Relaxed point defects in SnHf2GeO8 (I-42m)

Each is one defect in a periodic cell, named by the atoms that it adds and removes. Nearby atoms may have rearranged, and its site needn't be the most stable one. Unless it was free, the lattice is the bulk crystal's, which may come from another functional.

Hf in place of one O atom (Ge8Hf17O63Sn8, charge +6), loosely relaxed in r2SCAN:
96
Lattice="-9.9677 0 0 0 -9.9677 0 -4.9838 -4.9838 10.4255" pbc="T T T"
Sn -9.935 -9.947 0.034
Ge -7.455 -7.501 0.17
O -3.674 -6.511 0.847
O -6.346 -3.619 0.762
O -1.375 -8.553 0.869
O -8.472 -1.407 0.934
O -8.634 -6.465 1.019
O -1.34 -3.457 0.971
O -3.397 -1.404 0.992
O -4.041 -8.994 1.509
O -6.534 -8.404 1.453
O -1.146 -5.892 1.49
O -8.932 -4.087 1.528
O -5.861 -1.07 1.453
O -3.952 -4.011 1.64
O -5.909 -5.886 1.686
O -9.13 -9.088 1.999
O -10.838 -10.872 2.221
Hf -7.312 -10.059 2.438
Hf -4.813 -7.363 2.449
Hf -9.993 -7.196 2.467
Hf -9.918 -2.686 2.539
Hf -2.65 -9.972 2.603
Hf -7.465 -5.029 2.573
Hf -4.942 -2.544 2.568
Hf -2.481 -4.858 2.665
O -11.369 -8.465 3.425
O -8.565 -11.426 3.528
O -3.349 -6.485 3.492
O -6.527 -3.441 3.46
O -3.519 -11.496 3.594
O -8.47 -6.465 3.582
O -11.46 -3.379 3.623
Hf -9.786 -9.797 3.98
O -6.049 -10.929 4.063
O -7.894 -8.922 4.118
O -3.956 -8.873 4.098
O -5.983 -6.246 4.208
O -10.981 -5.962 4.151
O -8.915 -3.858 4.198
O -3.911 -3.949 4.263
O -11.299 -10.802 4.852
Ge -4.956 -9.967 5.147
Sn -7.478 -2.483 5.128
Sn -12.366 -7.407 5.157
Ge -4.982 -5.067 5.194
Ge -9.97 -4.919 5.222
Sn -2.538 -12.467 5.26
Sn -7.426 -7.373 5.323
O -10.481 -8.486 5.681
O -8.882 -10.718 5.987
O -5.907 -8.782 6.082
O -3.863 -6.087 6.142
O -6.056 -3.916 6.076
O -3.928 -11.012 6.223
O -8.842 -5.95 6.176
O -10.96 -3.792 6.241
Ge -10.439 -10.095 6.554
O -6.504 -11.408 6.667
O -11.414 -6.332 6.743
O -3.289 -8.491 6.771
O -8.398 -3.372 6.832
O -6.381 -6.405 6.881
O -8.291 -8.308 6.965
O -3.441 -3.436 6.953
O -11.481 -11.464 7.159
Hf -5.094 -12.452 7.684
Hf -4.879 -7.473 7.708
Hf -9.921 -7.325 7.678
Hf -7.465 -9.955 7.76
Hf -7.385 -4.911 7.781
Hf -12.458 -4.992 7.878
Hf -9.923 -12.673 7.952
Hf -12.786 -10.047 7.985
O -10.889 -9.137 8.125
O -9.093 -10.931 8.587
O -5.868 -13.945 8.717
O -5.929 -8.943 8.705
O -13.886 -6.044 8.764
O -8.823 -6.002 8.754
O -14.125 -11.135 8.913
O -10.94 -14.046 8.999
O -6.566 -11.316 9.332
O -11.272 -6.57 9.3
O -8.49 -13.559 9.371
O -13.473 -8.619 9.394
O -8.566 -8.601 9.488
O -11.45 -11.356 9.626
O -6.304 -6.338 9.568
O -13.376 -13.73 9.724
Ge -12.423 -7.472 10.325
Ge -7.447 -12.475 10.352
Sn -9.935 -9.999 10.387
Sn -5.092 -9.935 10.363
Ge -7.439 -7.487 10.355
Sn -9.779 -5.151 10.351

Hf in place of one O atom (Ge8Hf17O63Sn8, charge +3, atomic moments summing to 0.9 μB), loosely relaxed in r2SCAN:
96
Lattice="-9.9677 0 0 0 -9.9677 0 -4.9838 -4.9838 10.4255" pbc="T T T"
Ge -7.432 -2.543 0.031
Sn -4.887 -0.005 0.013
O -6.329 -8.615 0.94
O -1.391 -8.506 0.864
O -3.633 -6.453 0.936
O -8.523 -6.401 0.875
O -6.429 -3.682 0.984
O -1.375 -3.462 0.954
O -8.464 -1.471 1.017
O -3.484 -1.408 1.014
O -1.073 -5.866 1.538
O -8.878 -9.043 1.617
O -5.862 -1.051 1.637
O -3.907 -9 1.675
O -6.023 -6.054 1.661
O -9.011 -4.064 1.674
O -3.994 -4.043 1.667
O -0.898 -0.914 1.679
Hf -9.971 -7.434 2.072
Hf -7.334 -10.061 2.474
Hf -4.911 -7.496 2.54
Hf -10.032 -2.548 2.545
Hf -7.522 -5.053 2.599
Hf -2.507 -4.969 2.631
Hf -4.938 -2.541 2.631
Hf -2.392 -9.95 2.662
O -6.406 -8.557 3.495
O -11.11 -8.394 3.465
O -8.664 -6.703 3.467
O -6.52 -3.511 3.525
O -8.547 -11.377 3.58
O -3.513 -11.4 3.588
O -3.451 -6.492 3.575
O -11.487 -3.513 3.56
O -11.093 -11.12 4.213
O -6.078 -11.098 4.233
O -6.043 -6.045 4.227
O -8.88 -3.939 4.247
O -3.822 -8.856 4.283
O -3.935 -3.859 4.254
O -11.053 -6.013 4.477
Ge -9.577 -10.309 4.796
Hf -9.787 -7.729 5.039
Ge -4.927 -10.032 5.12
Sn -2.516 -12.397 5.238
Sn -7.023 -7.537 5.25
Ge -5.019 -4.905 5.198
Sn -7.442 -2.589 5.234
Sn -2.722 -7.34 5.381
Ge -9.964 -4.794 5.387
O -8.886 -11.303 6.135
O -11.192 -8.643 6.119
O -3.912 -11.036 6.176
O -6.006 -9.022 6.169
O -9.104 -6.151 6.218
O -4.048 -6.008 6.213
O -6.165 -3.961 6.17
O -11.159 -3.79 6.219
O -8.666 -8.53 6.848
O -8.635 -3.708 6.816
O -6.535 -11.527 6.893
O -11.483 -11.397 6.877
O -3.582 -8.426 6.941
O -3.568 -3.448 6.85
O -6.52 -6.531 6.959
O -11.6 -6.404 7.056
Hf -9.996 -12.429 7.8
Hf -7.516 -9.963 7.78
Hf -12.486 -9.929 7.785
Hf -4.992 -12.389 7.856
Hf -7.445 -4.961 7.879
Hf -12.492 -4.837 7.881
Hf -10.069 -7.415 8.008
Hf -4.976 -7.421 7.958
O -8.968 -10.951 8.747
O -10.912 -13.972 8.789
O -5.916 -13.961 8.751
O -13.979 -10.875 8.761
O -11.02 -8.994 8.802
O -6.061 -8.931 8.769
O -8.912 -5.983 8.843
O -13.911 -5.937 8.845
O -8.505 -13.539 9.424
O -6.398 -11.348 9.438
O -13.498 -13.491 9.473
O -11.325 -11.41 9.456
O -13.597 -8.485 9.503
O -8.608 -8.53 9.497
O -6.364 -6.37 9.499
O -11.28 -6.459 9.577
Ge -12.363 -12.479 10.422
Ge -7.497 -12.414 10.358
Sn -9.989 -9.997 10.424
Sn -5.014 -9.871 10.362
Ge -7.487 -7.452 10.398
Sn -14.909 -5.014 10.416

Hf in place of one O atom (Ge8Hf17O63Sn8, charge +5, atomic moments summing to 0.8 μB), loosely relaxed in r2SCAN:
96
Lattice="-9.9677 0 0 0 -9.9677 0 -4.9838 -4.9838 10.4255" pbc="T T T"
Sn -4.892 -9.912 0.014
Ge -7.444 -7.487 0.024
Sn -4.957 -5.059 0.009
Ge -7.486 -2.505 0.008
Ge -2.45 -2.448 0
O -1.353 -8.475 0.911
O -6.331 -8.561 0.958
O -3.586 -6.44 0.957
O -6.443 -3.63 0.967
O -1.367 -3.475 0.972
O -8.492 -1.46 1.038
O -3.5 -1.395 0.988
O -8.482 -6.424 1.062
O -1.038 -5.899 1.519
O -8.914 -9.022 1.609
O -3.97 -4.019 1.62
O -5.894 -1.011 1.585
O -3.911 -8.987 1.672
O -5.94 -5.978 1.658
O -9.007 -4.038 1.668
O -0.942 -0.902 1.674
Hf -9.992 -7.457 2.232
Hf -7.347 -9.982 2.491
Hf -4.948 -7.503 2.534
Hf -7.368 -4.831 2.477
Hf -2.484 -4.987 2.614
Hf -10.006 -2.481 2.556
Hf -4.908 -2.491 2.56
Hf -2.451 -9.998 2.655
O -6.429 -8.498 3.539
O -6.458 -3.403 3.515
O -3.515 -11.462 3.572
O -8.67 -11.102 3.649
O -11.258 -8.401 3.592
O -3.441 -6.548 3.582
O -11.44 -3.53 3.552
O -8.653 -7.376 3.824
O -11.17 -11.181 4.226
O -6.131 -11.054 4.221
O -6.116 -5.967 4.222
O -10.849 -5.946 4.185
O -3.892 -3.927 4.237
O -8.813 -3.733 4.17
O -3.957 -8.972 4.27
Ge -9.853 -10.29 4.996
Sn -7.42 -12.45 5.248
Ge -5.041 -10.069 5.232
Hf -10.092 -7.583 5.25
Sn -7.138 -7.419 5.247
Ge -4.999 -4.913 5.217
Ge -9.919 -4.708 5.167
Sn -2.546 -2.519 5.237
Sn -2.929 -7.577 5.318
O -8.882 -5.95 5.992
O -11.282 -9.051 6.06
O -8.865 -11.139 6.212
O -3.938 -11.095 6.193
O -6.131 -8.958 6.161
O -4.018 -6.075 6.199
O -11.119 -3.901 6.174
O -6.107 -3.901 6.166
O -8.678 -8.364 6.684
O -11.37 -6.632 6.777
O -8.538 -3.527 6.822
O -11.499 -11.52 6.9
O -6.465 -11.46 6.874
O -6.516 -6.498 6.95
O -3.523 -3.545 6.869
O -3.618 -8.514 6.971
Hf -12.452 -10.009 7.819
Hf -7.489 -9.971 7.779
Hf -12.404 -4.974 7.796
Hf -7.456 -4.901 7.823
Hf -9.977 -12.447 7.85
Hf -4.95 -12.432 7.861
Hf -5.001 -7.418 7.973
Hf -9.96 -7.471 8.191
O -10.908 -14.031 8.756
O -5.933 -13.959 8.76
O -13.949 -10.938 8.835
O -8.983 -10.906 8.75
O -10.98 -9.041 8.837
O -6.041 -8.952 8.765
O -13.862 -5.955 8.817
O -8.902 -5.925 8.83
O -8.521 -13.495 9.441
O -6.425 -11.336 9.4
O -13.495 -13.515 9.466
O -11.342 -11.436 9.483
O -13.594 -8.509 9.499
O -8.55 -8.48 9.453
O -11.33 -6.472 9.476
O -6.313 -6.382 9.5
Ge -7.456 -12.411 10.383
Sn -5.015 -9.89 10.382
Sn -14.899 -4.98 10.41

Hf in place of one O atom (Ge8Hf17O63Sn8, charge +7, atomic moments summing to 0.9 μB), loosely relaxed in r2SCAN:
96
Lattice="-9.9677 0 0 0 -9.9677 0 -4.9838 -4.9838 10.4255" pbc="T T T"
Ge -7.45 -7.473 0.169
O -3.67 -6.453 0.823
O -6.323 -3.547 0.82
O -1.238 -8.411 0.869
O -8.388 -1.282 0.879
O -8.619 -6.42 1.043
O -1.322 -3.436 0.975
O -3.387 -1.389 0.965
O -6.528 -8.444 1.403
O -3.94 -8.956 1.52
O -1.119 -5.849 1.487
O -5.802 -1.034 1.484
O -8.926 -3.984 1.6
O -3.969 -4.001 1.617
O -5.955 -5.889 1.665
O -10.8 -10.814 1.796
O -9.07 -9.011 2.341
Hf -7.32 -10.144 2.427
Hf -4.845 -7.382 2.425
Hf -10.083 -7.212 2.506
Hf -2.611 -10.093 2.592
Hf -7.514 -5.04 2.615
Hf -2.538 -4.927 2.604
Hf -10.06 -2.628 2.582
Hf -5.009 -2.592 2.559
O -8.581 -11.441 3.457
O -11.415 -8.534 3.487
O -3.392 -6.515 3.482
O -6.548 -3.479 3.514
O -3.646 -11.5 3.577
O -8.498 -6.52 3.62
O -11.483 -3.583 3.628
O -6.138 -10.955 4.108
O -7.783 -8.942 4.147
O -4.044 -8.87 4.11
O -11.278 -11.182 4.218
Hf -9.841 -9.863 4.168
O -6.025 -6.251 4.212
O -11.005 -6.079 4.189
O -3.947 -3.958 4.245
O -8.935 -3.891 4.227
Ge -4.987 -10.004 5.142
Sn -7.522 -2.477 5.149
Sn -2.472 -7.472 5.151
Ge -5.018 -5.059 5.171
Ge -10.02 -4.943 5.196
Sn -2.555 -2.529 5.191
Sn -7.477 -7.313 5.348
O -8.886 -10.806 5.804
O -10.645 -8.756 5.792
O -6.009 -8.877 6.142
O -3.925 -6.091 6.135
O -6.079 -3.957 6.115
O -3.871 -11.006 6.176
O -8.922 -5.992 6.206
O -10.997 -3.827 6.254
O -6.443 -11.451 6.709
O -3.346 -8.469 6.78
O -11.483 -6.381 6.76
O -8.432 -3.382 6.835
O -6.48 -6.472 6.908
O -11.281 -11.258 6.962
Ge -9.936 -9.943 6.995
O -8.477 -8.489 6.968
O -3.397 -3.4 6.953
Hf -5.029 -12.455 7.74
Hf -4.878 -7.419 7.723
Hf -7.21 -9.919 7.794
Hf -9.976 -7.224 7.754
Hf -7.392 -4.88 7.786
Hf -9.986 -12.673 7.893
Hf -12.681 -10.023 7.877
Hf -12.457 -4.977 7.876
O -9.04 -10.858 8.389
O -10.851 -9.047 8.385
O -5.895 -13.929 8.733
O -5.831 -8.895 8.774
O -13.907 -6 8.757
O -8.857 -5.93 8.77
O -14.048 -11.049 8.857
O -10.957 -14.026 8.984
O -6.513 -11.28 9.331
O -11.276 -6.499 9.318
O -8.494 -13.478 9.372
O -13.407 -8.606 9.399
O -8.485 -8.62 9.496
O -6.336 -6.347 9.47
O -11.383 -11.405 9.558
O -13.454 -13.66 9.734
Ge -12.402 -7.447 10.336
Ge -7.414 -12.428 10.36
Sn -14.929 -9.9 10.416
Sn -9.962 -9.929 10.394
Ge -7.411 -7.477 10.359
Sn -9.772 -5.064 10.393
Sn -5.003 -5.003 10.403

Ge in place of one O atom (Ge9Hf16O63Sn8, charge +2), loosely relaxed in r2SCAN:
96
Lattice="-9.9677 0 0 0 -9.9677 0 -4.9838 -4.9838 10.4255" pbc="T T T"
Sn -4.953 -9.946 0.015
Ge -7.439 -7.44 0.038
Ge -2.472 -7.442 0.007
Ge -7.49 -2.478 0.001
Sn -9.96 -9.939 0.072
O -8.602 -6.392 0.921
O -3.602 -6.407 0.938
O -6.424 -3.587 0.924
O -1.411 -3.517 0.928
O -6.395 -8.563 0.985
O -1.39 -8.493 0.985
O -8.509 -1.389 1.011
O -3.555 -1.405 0.963
O -6.01 -6.004 1.612
O -1.037 -5.918 1.575
O -9.003 -3.99 1.633
O -4.032 -4.009 1.614
O -5.952 -1.002 1.62
O -4.001 -8.988 1.693
O -0.979 -0.953 1.674
O -8.991 -8.975 1.869
Hf -9.974 -7.335 2.523
Hf -2.558 -5.017 2.536
Hf -7.481 -4.937 2.539
Hf -4.981 -2.503 2.546
Hf -7.44 -10.055 2.58
Hf -2.505 -9.983 2.629
Hf -5.046 -7.509 2.594
Hf -10.063 -2.554 2.569
O -3.585 -11.454 3.529
O -3.495 -6.514 3.521
O -8.425 -6.412 3.468
O -11.495 -3.626 3.495
O -6.502 -3.445 3.522
O -11.363 -8.523 3.605
O -6.633 -8.459 3.556
O -8.669 -11.345 3.678
O -11.247 -11.333 4.156
O -6.022 -6.047 4.242
O -3.93 -3.925 4.238
O -6.13 -11.024 4.255
O -3.962 -8.856 4.274
O -11.027 -6.079 4.263
O -8.882 -3.884 4.273
Ge -9.719 -8.568 5.018
Ge -9.958 -10.758 5.227
Ge -5.007 -9.987 5.235
Sn -2.608 -7.371 5.219
Sn -7.391 -7.326 5.202
Ge -9.983 -4.958 5.246
Ge -4.973 -4.987 5.223
Sn -7.366 -2.609 5.243
Sn -2.593 -2.584 5.17
O -3.798 -11.007 6.125
O -10.964 -3.715 6.126
O -6.092 -8.865 6.151
O -11.125 -8.455 6.193
O -8.881 -6.06 6.174
O -3.901 -6.02 6.201
O -5.996 -3.9 6.191
O -8.653 -11.346 6.275
O -11.178 -11.224 6.731
O -8.588 -8.54 6.842
O -6.328 -11.42 6.86
O -3.503 -8.431 6.903
O -6.465 -6.476 6.883
O -11.404 -6.202 6.906
O -8.415 -3.612 6.943
O -3.414 -3.409 6.926
Hf -7.458 -9.982 7.795
Hf -12.452 -9.948 7.777
Hf -9.877 -12.517 7.852
Hf -4.965 -12.444 7.884
Hf -4.974 -7.462 7.876
Hf -10.04 -7.385 7.869
Hf -7.431 -5.017 7.913
Hf -12.479 -4.928 7.934
O -13.941 -10.91 8.74
O -10.974 -8.965 8.739
O -10.93 -13.952 8.809
O -5.936 -13.955 8.811
O -8.966 -10.943 8.757
O -5.987 -8.97 8.751
O -13.97 -5.953 8.828
O -8.965 -5.952 8.817
O -11.395 -11.393 9.416
O -6.39 -11.371 9.444
O -8.565 -8.533 9.444
O -8.534 -13.514 9.502
O -13.571 -8.509 9.474
O -11.38 -6.402 9.481
O -6.391 -6.383 9.486
O -13.529 -13.529 9.57
Sn -9.981 -9.973 10.371
Sn -4.991 -9.927 10.381
Ge -7.497 -7.461 10.397

Ge in place of one O atom (Ge9Hf16O63Sn8, charge +4), loosely relaxed in r2SCAN:
96
Lattice="-9.9677 0 0 0 -9.9677 0 -4.9838 -4.9838 10.4255" pbc="T T T"
Ge -7.45 -7.449 0.078
O -1.247 -8.429 0.894
O -3.577 -6.405 0.95
O -6.403 -3.574 0.948
O -1.261 -3.344 0.92
O -3.344 -1.263 0.922
O -8.428 -1.245 0.892
O -6.446 -8.607 1.028
O -8.609 -6.447 1.028
O -4.044 -8.945 1.622
O -1.075 -5.783 1.554
O -8.944 -4.046 1.621
O -3.973 -3.974 1.562
O -5.782 -1.073 1.554
O -5.982 -5.981 1.698
O -10.783 -10.785 2.029
O -8.966 -8.966 2.139
Hf -7.2 -10.075 2.506
Hf -10.078 -7.2 2.506
Hf -2.731 -10.041 2.628
Hf -5.06 -7.506 2.626
Hf -7.507 -5.062 2.629
Hf -2.646 -5.059 2.6
Hf -10.041 -2.732 2.627
Hf -5.058 -2.646 2.599
O -3.595 -11.584 3.517
O -8.562 -11.393 3.453
Ge -9.883 -9.885 3.457
O -11.395 -8.56 3.454
O -11.586 -3.591 3.515
O -6.596 -8.497 3.615
O -8.499 -6.597 3.616
O -3.486 -6.611 3.553
O -6.612 -3.485 3.552
O -6.113 -11.044 4.207
O -3.9 -9.001 4.227
O -11.048 -6.11 4.207
O -4.004 -4.004 4.213
O -9.003 -3.9 4.226
O -6.082 -6.078 4.268
O -11.241 -11.236 4.463
Ge -5.007 -10.024 5.247
Sn -2.511 -7.489 5.23
Ge -10.025 -5.006 5.247
Sn -2.63 -2.629 5.18
Sn -7.489 -2.51 5.23
Sn -7.396 -7.396 5.29
Ge -5.03 -5.029 5.273
Ge -10.26 -10.26 5.705
O -8.791 -11.128 6.232
O -3.86 -11.07 6.164
O -6.028 -8.868 6.161
O -11.123 -8.787 6.23
O -3.889 -6.07 6.156
O -8.87 -6.029 6.16
O -11.071 -3.858 6.164
O -6.068 -3.887 6.157
O -8.498 -8.5 6.711
O -6.41 -11.415 6.819
O -11.416 -6.409 6.819
O -3.495 -8.451 6.863
O -6.452 -6.451 6.897
O -8.451 -3.497 6.862
O -3.455 -3.454 6.914
O -11.255 -11.255 6.97
Hf -4.964 -12.39 7.828
Hf -7.433 -9.935 7.786
Hf -9.934 -7.432 7.784
Hf -4.926 -7.418 7.826
Hf -12.39 -4.962 7.829
Hf -7.417 -4.926 7.827
Hf -9.866 -12.474 7.896
Hf -12.474 -9.868 7.896
O -5.921 -13.9 8.732
O -5.954 -8.907 8.745
O -8.908 -5.953 8.746
O -13.902 -5.92 8.731
O -10.91 -13.94 8.811
O -13.942 -10.91 8.811
O -8.948 -10.901 8.769
O -10.902 -8.946 8.768
O -6.395 -11.305 9.414
O -8.488 -8.485 9.41
O -11.307 -6.391 9.413
O -8.485 -13.497 9.458
O -11.374 -11.369 9.547
O -13.5 -8.484 9.459
O -6.298 -6.297 9.494
O -13.518 -13.52 9.586
Ge -7.414 -7.414 10.349
Sn -14.903 -14.903 10.363
Ge -7.42 -12.396 10.4
Sn -9.957 -9.956 10.385
Sn -4.99 -9.871 10.356
Ge -12.396 -7.419 10.398
Sn -9.87 -4.987 10.356

Ge in place of one O atom (Ge9Hf16O63Sn8, charge +6), loosely relaxed in r2SCAN:
96
Lattice="-9.9677 0 0 0 -9.9677 0 -4.9838 -4.9838 10.4255" pbc="T T T"
Sn -4.951 -9.934 0.016
Sn -0.115 -4.941 0.018
Ge -7.537 -2.52 0
Ge -2.425 -2.454 0.004
Ge -7.548 -7.503 0.106
O -1.375 -8.523 0.877
O -3.573 -6.412 0.914
O -8.579 -1.437 0.943
O -3.549 -1.421 0.943
O -6.396 -8.584 0.968
O -6.481 -3.607 0.966
O -1.477 -3.566 1.024
O -8.509 -6.485 1.25
O -3.968 -8.981 1.611
O -5.962 -5.987 1.602
O -1.031 -5.961 1.63
O -9.013 -4.001 1.57
O -4.062 -4.028 1.599
O -5.934 -1.016 1.59
O -9.001 -9.072 1.738
O -1.003 -0.983 1.659
Hf -10.107 -7.572 2.429
Hf -7.381 -4.804 2.44
Hf -7.395 -10.011 2.523
Hf -5.031 -7.524 2.514
Hf -2.589 -4.988 2.521
Hf -4.943 -2.478 2.55
Hf -2.53 -10.036 2.568
Hf -9.919 -2.449 2.561
O -3.429 -11.565 3.543
O -8.456 -11.388 3.528
O -11.58 -8.482 3.469
O -6.519 -8.482 3.537
O -3.522 -6.532 3.481
O -6.397 -3.448 3.525
O -11.289 -3.733 3.635
O -8.757 -3.829 4.069
O -6.007 -11.055 4.225
O -8.878 -7.712 4.19
O -6.145 -6.006 4.183
O -3.848 -3.98 4.231
O -11.043 -11.242 4.275
O -4.02 -9.007 4.258
O -10.922 -6.189 4.384
Ge -10.108 -4.59 4.931
Sn -7.396 -12.372 5.149
Sn -2.774 -7.615 5.087
Sn -7.12 -7.48 5.249
Ge -5.005 -4.976 5.182
Sn -2.584 -2.565 5.197
Ge -5.003 -10.088 5.328
Ge -10.233 -10.357 5.566
Ge -9.893 -7.201 5.617
O -10.932 -8.737 5.859
O -8.893 -5.668 5.896
O -8.554 -10.613 5.974
O -3.869 -6.085 6.095
O -6.041 -3.862 6.13
O -3.772 -11.047 6.241
O -6.014 -8.881 6.234
O -11.058 -3.751 6.197
O -8.456 -13.196 6.811
O -6.326 -11.38 6.82
O -8.629 -8.065 6.804
O -11.204 -11.185 6.864
O -3.404 -8.457 6.902
O -11.168 -6.567 6.911
O -6.437 -6.408 6.862
O -3.432 -3.487 6.933
Hf -12.399 -5.071 7.747
Hf -7.521 -4.858 7.673
Hf -7.457 -10.001 7.807
Hf -4.974 -12.509 7.882
Hf -4.97 -7.455 7.882
Hf -10.015 -12.547 7.957
Hf -12.585 -9.991 7.978
Hf -9.936 -7.492 8.341
O -6.045 -13.977 8.728
O -9.037 -10.906 8.671
O -13.881 -5.958 8.732
O -10.987 -14.081 8.792
O -5.99 -8.97 8.768
O -8.872 -5.877 8.817
O -14.021 -10.986 8.931
O -10.999 -9.091 8.865
O -8.628 -13.449 9.421
O -6.497 -11.337 9.392
O -13.569 -8.557 9.432
O -11.461 -11.512 9.455
O -8.506 -8.534 9.479
O -11.357 -6.485 9.51
O -6.25 -6.465 9.487
O -13.64 -13.512 9.561
Ge -7.482 -12.457 10.372
Sn -9.962 -10.089 10.405
Sn -4.976 -5.007 10.404

Ge in place of one O atom (Ge9Hf16O63Sn8, charge -2), loosely relaxed in r2SCAN:
96
Lattice="-9.9677 0 0 0 -9.9677 0 -4.9838 -4.9838 10.4255" pbc="T T T"
Sn -5.006 -5.004 0.02
Sn -0.036 -4.966 0.001
Ge -2.494 -2.491 0.013
Sn -4.963 -0.031 0.002
O -8.591 -6.387 0.843
O -6.391 -8.592 0.85
O -1.395 -8.541 0.892
O -6.43 -3.596 0.95
O -8.537 -1.394 0.891
O -3.59 -6.421 0.951
O -1.406 -3.509 0.987
O -3.498 -1.389 0.984
O -8.933 -8.933 1.481
O -3.962 -8.986 1.615
O -6.013 -6.016 1.609
O -1.048 -5.899 1.609
O -8.995 -3.965 1.615
O -5.896 -1.054 1.606
O -4.046 -4.041 1.72
O -0.915 -0.919 1.715
Hf -7.453 -9.971 2.462
Hf -9.968 -7.454 2.468
Hf -7.484 -4.943 2.542
Hf -2.49 -9.971 2.613
Hf -4.943 -7.482 2.552
Hf -2.503 -4.984 2.635
Hf -9.974 -2.493 2.617
Hf -4.991 -2.504 2.643
O -8.373 -11.578 3.422
O -6.229 -8.641 3.395
O -11.566 -8.373 3.424
O -8.608 -6.256 3.387
O -3.495 -11.482 3.528
O -11.486 -3.493 3.534
O -3.513 -6.473 3.566
O -6.475 -3.525 3.57
O -11.139 -11.13 4.297
O -5.988 -11.14 4.285
Ge -8.861 -8.885 4.313
O -3.821 -8.93 4.296
O -6.055 -6.068 4.253
O -11.123 -5.99 4.28
O -3.901 -3.895 4.269
O -8.935 -3.83 4.293
Sn -7.477 -12.447 5.188
Ge -4.99 -9.957 5.193
Sn -12.442 -7.469 5.188
Ge -9.967 -4.98 5.208
Ge -4.98 -4.979 5.196
Sn -2.519 -2.507 5.177
Sn -7.375 -7.356 5.336
Ge -10.191 -10.186 5.532
O -3.858 -11.021 6.152
O -8.891 -5.966 6.249
O -3.883 -6.023 6.151
O -6.031 -3.891 6.153
O -11.029 -3.849 6.157
O -8.894 -11.26 6.293
O -11.259 -8.887 6.293
O -5.968 -8.898 6.255
O -11.338 -11.332 6.836
O -6.468 -11.468 6.861
O -3.511 -8.4 6.931
O -11.457 -6.457 6.859
O -6.453 -6.451 6.937
O -8.413 -3.515 6.929
O -3.431 -3.427 6.854
O -8.538 -8.538 7.113
Hf -9.929 -12.495 7.829
Hf -4.979 -12.461 7.785
Hf -12.504 -9.922 7.825
Hf -12.463 -4.977 7.786
Hf -7.485 -10.022 7.863
Hf -10.023 -7.487 7.87
Hf -4.994 -7.506 7.868
Hf -7.505 -4.987 7.868
O -10.911 -14.044 8.714
O -5.959 -13.965 8.737
O -14.047 -10.911 8.711
O -13.967 -5.96 8.735
O -9.003 -10.975 8.817
O -10.985 -9.003 8.818
O -6.033 -8.958 8.837
O -8.959 -6.025 8.833
O -13.524 -13.524 9.366
O -11.42 -11.423 9.415
O -8.551 -13.555 9.468
O -6.437 -11.384 9.454
O -13.563 -8.551 9.469
O -11.385 -6.437 9.451
O -6.385 -6.39 9.509
O -8.599 -8.579 9.602
Ge -12.482 -12.483 10.382
Ge -7.492 -12.46 10.421
Ge -12.462 -7.493 10.416
Sn -4.98 -4.98 10.387

Ge in place of one O atom (Ge9Hf16O63Sn8, charge -4), loosely relaxed in r2SCAN:
96
Lattice="-9.9677 0 0 0 -9.9677 0 -4.9838 -4.9838 10.4255" pbc="T T T"
Sn -4.922 -9.918 0.023
Sn -9.921 -4.92 0.02
Ge -2.525 -2.523 0.026
Ge -2.433 -7.462 0.053
Ge -7.465 -2.433 0.052
O -5.757 -8.125 0.576
O -8.125 -5.754 0.572
O -3.504 -6.337 0.936
O -6.338 -3.501 0.936
O -1.446 -3.562 0.999
O -3.563 -1.446 1.001
Ge -8.636 -8.638 1.243
O -1.568 -8.484 1.225
O -8.488 -1.567 1.224
O -5.883 -5.882 1.6
O -3.985 -3.984 1.605
O -0.951 -5.924 1.692
O -5.926 -0.948 1.692
O -3.98 -9.075 1.773
O -9.074 -3.979 1.772
O -1.004 -1.003 1.759
Hf -4.996 -7.482 2.504
Hf -7.485 -4.996 2.503
Hf -2.548 -5.004 2.562
Hf -5.005 -2.546 2.561
Hf -2.515 -10.013 2.681
Hf -10.013 -2.514 2.678
Hf -7.456 -10.238 2.786
Hf -10.24 -7.454 2.783
O -6.438 -8.584 3.283
O -8.584 -6.441 3.278
O -3.383 -6.586 3.47
O -6.581 -3.388 3.472
O -3.546 -11.523 3.566
O -11.518 -3.548 3.567
O -8.577 -11.587 3.776
O -11.579 -8.581 3.779
O -9.067 -9.076 4.102
O -5.976 -5.979 4.064
O -3.967 -3.974 4.113
O -11.137 -11.137 4.322
O -6.115 -11.061 4.366
O -3.988 -8.917 4.352
O -11.059 -6.115 4.369
O -8.909 -3.995 4.353
Sn -7.468 -7.468 5.113
Ge -10.032 -10.034 5.228
Ge -4.989 -4.992 5.192
Sn -2.565 -2.568 5.164
Ge -5.008 -10.01 5.3
Sn -2.584 -7.52 5.282
Ge -10.006 -5.01 5.303
Sn -7.517 -2.587 5.282
O -3.929 -11.165 6.144
O -4.012 -6.213 6.074
O -6.202 -4.009 6.077
O -11.158 -3.928 6.146
O -8.996 -11.099 6.235
O -11.094 -8.997 6.237
O -5.985 -9.027 6.394
O -9.029 -5.988 6.4
O -3.706 -3.714 6.566
O -11.564 -11.566 6.854
O -6.543 -11.552 6.923
O -3.471 -8.502 6.927
O -11.552 -6.545 6.925
O -8.498 -3.475 6.928
O -8.601 -8.603 6.998
O -6.432 -6.432 7.051
Hf -9.982 -12.39 7.81
Hf -4.885 -12.434 7.79
Hf -12.389 -9.986 7.81
Hf -7.436 -9.956 7.843
Hf -9.953 -7.438 7.845
Hf -12.429 -4.889 7.795
Hf -4.972 -7.5 7.855
Hf -7.497 -4.974 7.861
O -10.749 -14.068 8.613
O -14.071 -10.748 8.609
O -5.92 -13.929 8.696
O -13.933 -5.918 8.693
O -13.155 -13.15 8.843
O -8.879 -11.016 8.815
O -11.019 -8.878 8.817
O -6.057 -8.907 8.897
O -8.909 -6.056 8.902
O -11.273 -11.274 9.276
O -8.373 -13.632 9.543
O -6.282 -11.421 9.547
O -8.583 -8.58 9.506
O -13.638 -8.369 9.542
O -11.428 -6.276 9.547
O -6.409 -6.403 9.55
Ge -12.338 -12.337 10.33
Sn -5.079 -5.081 10.333
Sn -9.962 -9.961 10.385
